Relaxed structures: Sr6TiO8

In Sr6TiO8, a fraction x of the Sr atoms was replaced by Ba. Every composition used one cell of 15 atoms with 6 of these sites, and the atoms and the lattice relaxed.

Sr6TiO8 (Fm-3m), relaxed in HSE06 (VASP):
{"group": "Fm-3m", "cell": {"a": 10.026}, "sites": [["O", "8c", 0.25, 0.25, 0.25], ["O", "24e", 0, 0, 0.2024], ["Sr", "24d", 0, 0.25, 0.25], ["Ti", "4a", 0, 0, 0]]}

Sr6TiO8 (Fm-3m), relaxed in PBEsol (VASP):
{"group": "Fm-3m", "cell": {"a": 9.977}, "sites": [["O", "8c", 0.25, 0.25, 0.25], ["O", "24e", 0, 0, 0.2036], ["Sr", "24d", 0, 0.25, 0.25], ["Ti", "4a", 0, 0, 0]]}

Sr6TiO8 (Fm-3m), relaxed in r2SCAN (VASP):
{"group": "Fm-3m", "cell": {"a": 10.045}, "sites": [["O", "8c", 0.25, 0.25, 0.25], ["O", "24e", 0, 0, 0.203], ["Sr", "24d", 0, 0.25, 0.25], ["Ti", "4a", 0, 0, 0]]}

Ba2Sr4TiO8 (I4/mmm), unstable to distortion according to a learned potential, relaxed in PBEsol (VASP):
{"group": "I4/mmm", "cell": {"a": 7.183, "c": 10.27}, "sites": [["Ba", "4c", 0, 0.5, 0], ["O", "4d", 0, 0.5, 0.25], ["O", "4e", 0, 0, 0.205], ["O", "8h", 0.1976, 0.1976, 0], ["Sr", "8f", 0.25, 0.25, 0.25], ["Ti", "2a", 0, 0, 0]]}

Ba3Sr3TiO8 (C2/m), unstable to distortion according to a learned potential, relaxed in PBEsol (VASP):
{"group": "C2/m", "cell": {"a": 10.238, "b": 10.275, "c": 7.192, "beta": 134.05}, "sites": [["Ba", "2d", 0, 0.5, 0.5], ["Ba", "4e", 0.25, 0.25, 0], ["O", "4g", 0, 0.1982, 0], ["O", "4h", 0, 0.2436, 0.5], ["O", "4i", 0.1915, 0, 0.9918], ["O", "4i", 0.1989, 0, 0.4041], ["Sr", "2c", 0, 0, 0.5], ["Sr", "4f", 0.25, 0.25, 0.5], ["Ti", "2a", 0, 0, 0]]}

Ba3Sr3TiO8 (C2/m), unstable to distortion according to a learned potential, relaxed in r2SCAN (VASP):
{"group": "C2/m", "cell": {"a": 10.328, "b": 10.358, "c": 7.246, "beta": 134.04}, "sites": [["Ba", "2d", 0, 0.5, 0.5], ["Ba", "4e", 0.25, 0.25, 0], ["O", "4g", 0, 0.1974, 0], ["O", "4h", 0, 0.2434, 0.5], ["O", "4i", 0.19, 0, 0.9912], ["O", "4i", 0.1984, 0, 0.4033], ["Sr", "2c", 0, 0, 0.5], ["Sr", "4f", 0.25, 0.25, 0.5], ["Ti", "2a", 0, 0, 0]]}

Ba5SrTiO8 (Immm), unstable to distortion according to a learned potential, relaxed in PBEsol (VASP):
{"group": "Immm", "cell": {"a": 7.329, "b": 7.495, "c": 10.422}, "sites": [["Ba", "2d", 0, 0.5, 0], ["Ba", "8k", 0.25, 0.25, 0.25], ["O", "4i", 0, 0, 0.1937], ["O", "4j", 0, 0.5, 0.2569], ["O", "8n", 0.1999, 0.1933, 0], ["Sr", "2b", 0, 0.5, 0.5], ["Ti", "2a", 0, 0, 0]]}

Ba5SrTiO8 (Immm), unstable to distortion according to a learned potential, relaxed in r2SCAN (VASP):
{"group": "Immm", "cell": {"a": 7.389, "b": 7.566, "c": 10.521}, "sites": [["Ba", "2d", 0, 0.5, 0], ["Ba", "8k", 0.25, 0.25, 0.25], ["O", "4i", 0, 0, 0.1925], ["O", "4j", 0, 0.5, 0.2571], ["O", "8n", 0.1994, 0.1923, 0], ["Sr", "2b", 0, 0.5, 0.5], ["Ti", "2a", 0, 0, 0]]}
